Relaxed crystal structures

SrCuO3 (Pm-3m), relaxed in r2SCAN:
{"group": "Pm-3m", "cell": {"a": 3.831}, "sites": [["Sr", "1b", 0.5, 0.5, 0.5], ["Cu", "1a", 0, 0, 0], ["O", "3d", 0.5, 0, 0]]}

CuZnS2 (I-42d), relaxed in r2SCAN:
{"group": "I-42d", "cell": {"a": 5.269, "c": 10.6}, "sites": [["Cu", "4a", 0, 0, 0], ["Zn", "4b", 0, 0, 0.5], ["S", "8d", 0.2393, 0.25, 0.125]]}

Cu3AlS4 (I-42m), relaxed in r2SCAN:
{"group": "I-42m", "cell": {"a": 5.208, "c": 10.558}, "sites": [["Al", "2a", 0, 0, 0], ["Cu", "2b", 0, 0, 0.5], ["Cu", "4d", 0, 0.5, 0.25], ["S", "8i", 0.2501, 0.2501, 0.1248]]}

Cu3ScS4 (I-42m), relaxed in r2SCAN:
{"group": "I-42m", "cell": {"a": 5.338, "c": 10.794}, "sites": [["Sc", "2a", 0, 0, 0], ["Cu", "2b", 0, 0, 0.5], ["Cu", "4d", 0, 0.5, 0.25], ["S", "8i", 0.2657, 0.2657, 0.132]]}

Cu12FeAl3S16 (I-43m), relaxed in r2SCAN:
{"group": "I-43m", "cell": {"a": 10.443}, "sites": [["Fe", "2a", 0, 0, 0], ["Al", "6b", 0, 0.5, 0.5], ["Cu", "24g", 0.2503, 0.2503, 0.0043], ["S", "8c", 0.1224, 0.1224, 0.1224], ["S", "24g", 0.624, 0.624, 0.127]]}

Cu7SnS8 (F-43m), relaxed in r2SCAN:
{"group": "F-43m", "cell": {"a": 10.524}, "sites": [["Sn", "4a", 0, 0, 0], ["Cu", "4b", 0.5, 0.5, 0.5], ["Cu", "24g", 0.9914, 0.25, 0.25], ["S", "16e", 0.1324, 0.1324, 0.1324], ["S", "16e", 0.6243, 0.6243, 0.6243]]}

Cu13Al2SnS16 (I-42m), relaxed in r2SCAN:
{"group": "I-42m", "cell": {"a": 10.474, "c": 10.521}, "sites": [["Sn", "2a", 0, 0, 0], ["Cu", "2b", 0, 0, 0.5], ["Al", "4c", 0, 0.5, 0], ["Cu", "8i", 0.2538, 0.2538, 0.0037], ["Cu", "16j", 0.2522, 0.9928, 0.2538], ["S", "8i", 0.1324, 0.1324, 0.1357], ["S", "8i", 0.1222, 0.1222, 0.6235], ["S", "16j", 0.1265, 0.6243, 0.1232]]}

Cu12ZnAl2GeS16 (I-42m), relaxed in r2SCAN:
{"group": "I-42m", "cell": {"a": 10.464, "c": 10.46}, "sites": [["Ge", "2a", 0, 0, 0], ["Zn", "2b", 0, 0, 0.5], ["Al", "4c", 0, 0.5, 0], ["Cu", "8i", 0.2504, 0.2504, 0.0011], ["Cu", "16j", 0.2505, 0.996, 0.2504], ["S", "8i", 0.1238, 0.1238, 0.1257], ["S", "8i", 0.1275, 0.1275, 0.6262], ["S", "16j", 0.1268, 0.6234, 0.1245]]}

Cu13Al2SnS16 (I-42m), relaxed in OFR2:
{"group": "I-42m", "cell": {"a": 10.423, "c": 10.483}, "sites": [["Sn", "2a", 0, 0, 0], ["Cu", "2b", 0, 0, 0.5], ["Al", "4c", 0, 0.5, 0], ["Cu", "8i", 0.254, 0.254, 0.0035], ["Cu", "16j", 0.2521, 0.9932, 0.2536], ["S", "8i", 0.1334, 0.1334, 0.1363], ["S", "8i", 0.1222, 0.1222, 0.624], ["S", "16j", 0.127, 0.6248, 0.1237]]}

Cu13Al2SnS16 (Pmm2), relaxed in r2SCAN:
{"group": "Pmm2", "cell": {"a": 7.399, "b": 7.41, "c": 10.532}, "sites": [["Cu", "1a", 0, 0, 0], ["Cu", "1c", 0.5, 0, -0.0106], ["Cu", "1b", 0, 0.5, 0.4992], ["Cu", "1d", 0.5, 0.5, 0.4981], ["Al", "1a", 0, 0, 0.4866], ["Al", "1c", 0.5, 0, 0.4869], ["Sn", "1b", 0, 0.5, 0.9941], ["Cu", "1d", 0.5, 0.5, 0.9856], ["Cu", "4i", 0.2503, 0.2372, 0.2441], ["Cu", "4i", 0.2583, 0.2583, 0.7416], ["S", "2e", 0.2524, 0, 0.1147], ["S", "2f", 0.2509, 0.5, 0.6175], ["S", "2e", 0.2502, 0, 0.6153], ["S", "2f", 0.2652, 0.5, 0.1274], ["S", "2g", 0, 0.2349, 0.8588], ["S", "2h", 0.5, 0.25, 0.868], ["S", "2g", 0, 0.2522, 0.3676], ["S", "2h", 0.5, 0.2517, 0.3688]]}

Cu13Al2SnS16 (Cm), relaxed in r2SCAN:
{"group": "Cm", "cell": {"a": 13.234, "b": 7.572, "c": 11.364, "beta": 93.48}, "sites": [["S", "2a", 0, 0, 0], ["S", "2a", 0.5042, 0, -0.0038], ["S", "4b", 0.2488, 0.2488, 0.0008], ["Al", "2a", 0.3421, 0, 0.0611], ["Cu", "2a", 0.8381, 0, 0.0597], ["Cu", "4b", 0.5864, 0.2554, 0.0679], ["S", "2a", 0.3528, 0, 0.255], ["S", "2a", 0.8577, 0, 0.2551], ["S", "4b", 0.5906, 0.2591, 0.267], ["Sn", "2a", 0.6891, 0, 0.3354], ["Cu", "2a", 0.1868, 0, 0.2751], ["Cu", "4b", 0.9318, 0.2474, 0.334], ["S", "2a", 0.6174, 0, 0.5495], ["S", "2a", 0.1276, 0, 0.5557], ["S", "4b", 0.8713, 0.2475, 0.5303], ["Cu", "2a", 0.2907, 0, 0.5302], ["Cu", "2a", 0.7846, 0, 0.5524], ["Cu", "4b", 0.5359, 0.2549, 0.54], ["Cu", "2a", 0.6609, 0, 0.7468], ["Al", "2a", 0.1533, 0, 0.7497], ["Cu", "4b", 0.9121, 0.2561, 0.7303], ["S", "2a", -0.0094, 0, 0.8088], ["S", "2a", 0.4956, 0, 0.8036], ["S", "4b", 0.2484, 0.2466, 0.8062]]}
